Relaxed surfaces of In2ZnTeAs2 (Imm2)

Miller indices refer to the conventional cell with roughly a = 4.3 Å, b = 13.0 Å, c = 6.1 Å. A slab's termination, or an adsorbate's site, needn't be the most stable one. Unless it was free, the lattice is the bulk crystal's, which may come from another functional.

A (010) slab (4 As, 4 In, 2 Te and 2 Zn atoms), relaxed in r2SCAN with the first 4 atoms held:
12
Lattice="4.3172 0 0 0 6.1195 0 0 0 25.2328" pbc="T T F"
Te 0 1.683 11.584
Zn 2.159 3.285 11.584
As 2.159 4.586 13.649
In 0 6.072 13.895
As 0 1.433 6.99
In 2.159 2.681 7.797
In 0 6.102 9.195
As 2.159 4.627 9.531
In 2.159 3.059 15.815
As 0 1.557 15.979
Zn 0 5.858 17.525
Te 2.159 4.589 18.242

A (010) slab (8 As, 8 In, 4 Te and 4 Zn atoms), relaxed in r2SCAN:
24
Lattice="4.3172 0 0 0 12.239 0 0 0 27.2984" pbc="T T F"
Te 0 1.62 6.999
Zn 2.159 2.791 7.737
As 2.159 10.662 8.961
As 2.159 4.668 9.263
In 0 12.123 9.371
In 0 5.953 9.939
In 2.159 9.385 11.202
In 2.159 3.002 11.408
As 0 1.525 11.517
As 0 7.874 11.63
Zn 0 0.32 13.649
Te 2.159 4.853 13.649
Zn 0 6.49 13.649
Te 2.159 10.949 13.649
As 0 7.874 15.668
As 0 1.525 15.782
In 2.159 3.002 15.89
In 2.159 9.385 16.096
In 0 5.953 17.359
In 0 12.123 17.927
As 2.159 4.668 18.035
As 2.159 10.662 18.338
Zn 2.159 2.791 19.561
Te 0 1.62 20.299

A (132) slab (10 As, 10 In, 5 Te and 5 Zn atoms), relaxed in r2SCAN with the first 6 atoms held:
30
Lattice="7.4834 0 0 0.0115 10.5831 0 0 0 23.2545" pbc="T T F"
In 4.885 7.083 11.493
In 2.649 3.555 11.644
As 2.421 6.176 11.552
As 5.083 9.703 11.647
Te 7.423 2.557 11.711
Zn 7.403 10.453 11.762
As 7.439 2.816 7.028
As 4.771 9.826 7.053
Te 2.367 6.114 7.192
In 7.033 0.361 7.68
In 4.8 7.349 7.824
Zn 2.072 3.551 7.886
In 6.17 3.539 9.225
As 3.695 2.647 9.405
In 3.881 0.025 9.459
As 6.374 6.16 9.496
Zn 1.252 6.86 9.499
Te 1.207 9.574 9.547
In 3.656 0.035 13.699
As 1.229 9.641 13.655
As 3.85 2.654 13.822
Te 6.187 6.045 13.844
In 1.431 7.012 13.889
Zn 6.21 3.341 14.064
In 7.303 0.332 15.411
In 2.115 3.754 15.458
Zn 4.469 7.123 15.503
Te 4.869 9.663 16.138
As 7.299 2.766 16.198
As 2.367 6.249 16.208

A (100) slab (10 As, 10 In, 5 Te and 5 Zn atoms), relaxed in r2SCAN:
30
Lattice="6.1195 0 0 0 12.9584 0 0 0 22.9744" pbc="T T F"
As 1.663 2.069 6.913
As 1.663 10.889 6.913
Te 1.602 6.479 7.009
Zn 0.588 0 7.568
In 0.249 4.062 7.689
In 0.249 8.896 7.689
Zn 3.125 6.479 9.227
Te 4.671 0 9.31
In 2.873 2.241 9.253
As 4.414 4.401 9.348
As 4.414 8.557 9.348
In 2.873 10.717 9.253
Zn 0.129 0 11.487
As 1.442 2.07 11.487
In 5.949 4.163 11.487
Te 1.586 6.479 11.487
In 5.949 8.795 11.487
As 1.442 10.889 11.487
As 4.414 4.401 13.627
As 4.414 8.557 13.627
Te 4.671 0 13.664
In 2.873 2.241 13.721
Zn 3.125 6.479 13.747
In 2.873 10.717 13.721
In 0.249 4.062 15.285
In 0.249 8.896 15.285
Zn 0.588 0 15.406
Te 1.602 6.479 15.966
As 1.663 2.069 16.061
As 1.663 10.889 16.061

A (011) slab (6 As, 6 In, 3 Te and 3 Zn atoms), relaxed in r2SCAN with the first 6 atoms held:
18
Lattice="4.3172 0 0 2.1586 7.1653 0 0 0 29.492" pbc="T T F"
Zn 4.317 2.709 12.703
As 4.317 5.132 12.997
In 2.159 5.989 14.236
As 4.317 1.397 14.761
In 2.159 1.809 16.21
Te 2.159 4.639 16.789
As 4.317 2.746 7.045
Zn 4.317 0.642 7.98
In 2.159 3.317 8.472
As 2.159 5.878 9.292
In 4.317 6.417 10.73
Te 2.159 2.092 11.187
Zn 4.317 5.351 18.223
As 2.159 0.607 18.539
In 4.317 1.315 19.906
As 4.317 3.957 20.271
In 2.159 5.012 21.28
Te 4.317 0.249 22.485
